Relaxed structures: I4/mmm Pt2Si(101) on P42/nmc HfO2(100)

5 cells of Pt2Si(101) on 4 of HfO2(100), with [1-3-1] along [010]; the film is strained by +4.5% and +0.0% in the plane and −2.3% along its normal. The learned potential PET-MAD placed the film on the substrate, for up to three pairs of terminations. DFT then relaxed up to 6 Å on each side of the interface, with the rest of the substrate held and the rest of the film rigid, and the same atoms of each slab alone.

The interface (44 Hf, 88 O, 40 Pt and 20 Si atoms), relaxed in r2SCAN+rVV10:
192
Lattice="-7.1284 0 0 -3.5642 -10.3046 0 0 0 44.8" pbc="T T F"
O -8.911 -9.394 6.902
O -5.346 -9.394 6.902
O -5.346 -4.242 6.902
O -1.782 -4.242 6.902
O -8.912 -6.962 6.968
O -5.348 -6.962 6.968
O -5.348 -1.81 6.968
O -1.783 -1.81 6.968
Hf -7.129 -8.258 7.243
Hf -3.565 -8.258 7.243
Hf -7.129 -3.106 7.243
Hf -3.565 -3.106 7.243
Hf -8.91 -5.628 8.507
Hf -5.346 -5.628 8.507
Hf -5.346 -0.476 8.507
Hf -1.782 -0.476 8.507
O -7.127 -9.611 8.755
O -3.563 -9.611 8.755
O -7.129 -6.992 8.801
O -3.565 -6.992 8.801
O -7.127 -4.459 8.755
O -3.563 -4.459 8.755
O -7.129 -1.839 8.801
O -3.565 -1.839 8.801
O -8.912 -6.169 10.568
O -5.348 -6.169 10.568
O -5.348 -1.017 10.568
O -1.784 -1.017 10.568
O -8.91 -8.737 10.724
O -5.346 -8.737 10.724
Hf -7.126 -7.782 10.734
Hf -3.562 -7.782 10.734
O -5.346 -3.585 10.724
O -1.782 -3.585 10.724
Hf -7.126 -2.63 10.734
Hf -3.562 -2.63 10.734
O -7.128 -9.266 12.407
O -3.564 -9.266 12.407
O -7.128 -6.69 12.407
O -3.564 -6.69 12.407
Hf -5.346 -5.152 12.407
Hf -1.782 -5.152 12.407
O -7.128 -4.114 12.407
O -3.564 -4.114 12.407
O -7.129 -1.538 12.407
O -3.564 -1.538 12.407
Hf -5.346 0 12.407
Hf -1.782 0 12.407
O -8.911 -8.767 14.189
O -5.346 -8.767 14.189
Hf -7.128 -7.729 14.189
Hf -3.564 -7.729 14.189
O -8.911 -6.191 14.189
O -5.346 -6.191 14.189
O -5.346 -3.615 14.189
O -1.782 -3.615 14.189
Hf -7.128 -2.576 14.189
Hf -3.564 -2.576 14.189
O -5.346 -1.038 14.189
O -1.782 -1.038 14.189
O -7.128 -9.266 15.971
O -3.564 -9.266 15.971
O -7.128 -6.69 15.971
O -3.564 -6.69 15.971
Hf -5.346 -5.152 15.971
Hf -1.782 -5.152 15.971
O -7.128 -4.114 15.971
O -3.564 -4.114 15.971
O -7.129 -1.538 15.971
O -3.564 -1.538 15.971
Hf -5.346 0 15.971
Hf -1.782 0 15.971
O -8.911 -8.767 17.753
O -5.346 -8.767 17.753
Hf -7.128 -7.729 17.753
Hf -3.564 -7.729 17.753
O -8.911 -6.191 17.753
O -5.346 -6.191 17.753
O -5.346 -3.615 17.753
O -1.782 -3.615 17.753
Hf -7.128 -2.576 17.753
Hf -3.564 -2.576 17.753
O -5.346 -1.038 17.753
O -1.782 -1.038 17.753
O -7.128 -9.266 19.535
O -3.564 -9.266 19.535
O -7.128 -6.69 19.535
O -3.564 -6.69 19.535
Hf -5.346 -5.152 19.535
Hf -1.782 -5.152 19.535
O -7.128 -4.114 19.535
O -3.564 -4.114 19.535
O -7.129 -1.538 19.535
O -3.564 -1.538 19.535
Hf -5.346 0 19.535
Hf -1.782 0 19.535
O -5.345 -8.727 21.212
Hf -7.131 -7.771 21.243
Hf -3.558 -7.77 21.242
O -5.346 -3.592 21.236
Hf -3.57 -2.619 21.245
O -8.91 -8.754 21.287
O -8.911 -6.157 21.325
O -1.78 -3.587 21.291
Hf -7.121 -2.612 21.253
O -5.353 -1.014 21.332
O -5.356 -6.176 21.364
O -1.775 -1.023 21.365
O -7.072 -9.434 23.124
O -3.611 -9.43 23.126
O -7.217 -6.829 23.113
O -3.492 -6.821 23.104
O -3.597 -4.273 23.144
O -7.057 -1.679 23.137
O -3.63 -1.682 23.115
O -7.096 -4.277 23.153
Hf -8.912 -5.429 23.322
Hf -5.346 -5.426 23.304
Hf -5.335 -0.269 23.311
Hf -1.779 -0.296 23.321
Hf -3.542 -8.063 24.697
Hf -7.093 -8.043 24.707
Hf -7.143 -2.901 24.747
Hf -3.534 -2.9 24.724
O -8.904 -9.15 24.839
O -5.355 -6.741 24.823
O -1.783 -4.035 24.876
O -1.796 -1.586 24.86
O -5.352 -9.205 25.011
O -8.948 -6.69 25.016
O -5.346 -4.026 25.013
O -5.327 -1.51 25.018
Pt -4.61 -0.717 27.129
Pt -8.159 -6.89 27.183
Pt -4.62 -4.801 27.203
Pt -4.593 -8.928 27.259
Pt -1.033 -2.752 27.438
Si -7.076 -8.954 27.837
Si -3.498 -6.86 27.825
Si -7.025 -4.835 27.817
Si -7 -0.677 27.811
Si -3.489 -2.749 27.863
Pt -9.415 -8.943 28.681
Pt -5.875 -6.869 28.683
Pt -2.314 -4.851 28.683
Pt -5.819 -2.744 28.712
Pt -2.33 -0.661 28.685
Pt -7.069 -8.912 30.285
Pt -3.505 -6.875 30.276
Pt -7.069 -4.802 30.273
Pt -3.486 -2.741 30.292
Pt -7.071 -0.675 30.269
Si -9.449 -8.923 31.065
Si -5.884 -6.85 31.064
Si -2.319 -4.805 31.062
Si -5.882 -2.732 31.072
Si -2.318 -0.668 31.062
Pt -4.706 -8.913 31.834
Pt -8.27 -6.852 31.834
Pt -4.706 -4.791 31.834
Pt -1.141 -2.73 31.834
Pt -4.706 -0.669 31.834
Pt -9.525 -8.796 33.473
Pt -5.96 -6.735 33.473
Pt -2.396 -4.675 33.473
Pt -5.961 -2.614 33.473
Pt -2.396 -0.553 33.473
Si -4.776 -8.789 34.242
Si -8.34 -6.728 34.242
Si -4.776 -4.667 34.242
Si -1.212 -2.606 34.242
Si -4.776 -0.545 34.242
Pt -7.161 -8.777 35.042
Pt -3.597 -6.716 35.042
Pt -7.161 -4.655 35.042
Pt -3.597 -2.594 35.042
Pt -7.161 -0.533 35.042
Pt -4.79 -8.761 36.61
Pt -8.354 -6.7 36.61
Pt -4.79 -4.639 36.61
Pt -1.226 -2.578 36.61
Pt -4.79 -0.517 36.61
Si -7.163 -8.759 37.552
Si -3.598 -6.699 37.552
Si -7.163 -4.638 37.552
Si -3.598 -2.577 37.552
Si -7.163 -0.516 37.552
Pt -9.541 -8.76 37.927
Pt -5.977 -6.699 37.927
Pt -2.413 -4.638 37.927
Pt -5.977 -2.577 37.927
Pt -2.413 -0.516 37.927

The strained slab of I4/mmm Pt2Si(101) alone (40 Pt and 20 Si atoms), relaxed in r2SCAN+rVV10:
60
Lattice="-7.1284 0 0 -3.5642 -10.3046 0 0 0 24" pbc="T T F"
Pt -4.722 -8.904 6.742
Pt -8.286 -6.843 6.742
Pt -4.722 -4.782 6.742
Pt -1.157 -2.721 6.742
Pt -4.722 -0.66 6.742
Si -7.097 -8.9 7.133
Si -3.533 -6.839 7.133
Si -7.097 -4.778 7.133
Si -3.533 -2.717 7.133
Si -7.097 -0.657 7.133
Pt -9.473 -8.899 8.052
Pt -5.908 -6.838 8.052
Pt -2.344 -4.777 8.052
Pt -5.909 -2.716 8.052
Pt -2.344 -0.656 8.052
Pt -7.095 -8.892 9.619
Pt -3.531 -6.831 9.619
Pt -7.095 -4.77 9.619
Pt -3.531 -2.709 9.619
Pt -7.095 -0.648 9.619
Si -9.474 -8.891 10.413
Si -5.91 -6.83 10.413
Si -2.345 -4.769 10.413
Si -5.91 -2.708 10.413
Si -2.345 -0.648 10.413
Pt -4.725 -8.892 11.183
Pt -8.289 -6.83 11.183
Pt -4.725 -4.77 11.183
Pt -1.16 -2.709 11.183
Pt -4.725 -0.648 11.183
Pt -9.544 -8.775 12.822
Pt -5.979 -6.714 12.822
Pt -2.415 -4.653 12.822
Pt -5.979 -2.592 12.822
Pt -2.415 -0.531 12.822
Si -4.795 -8.767 13.591
Si -8.359 -6.706 13.591
Si -4.795 -4.645 13.591
Si -1.23 -2.584 13.591
Si -4.795 -0.524 13.591
Pt -7.179 -8.755 14.392
Pt -3.615 -6.694 14.392
Pt -7.18 -4.633 14.392
Pt -3.615 -2.572 14.392
Pt -7.18 -0.511 14.392
Pt -4.809 -8.739 15.959
Pt -8.373 -6.679 15.959
Pt -4.809 -4.618 15.959
Pt -1.245 -2.557 15.959
Pt -4.809 -0.496 15.959
Si -7.181 -8.738 16.901
Si -3.617 -6.677 16.901
Si -7.182 -4.616 16.901
Si -3.617 -2.555 16.901
Si -7.182 -0.494 16.901
Pt -9.56 -8.739 17.276
Pt -5.996 -6.678 17.276
Pt -2.432 -4.617 17.276
Pt -5.996 -2.556 17.276
Pt -2.432 -0.495 17.276
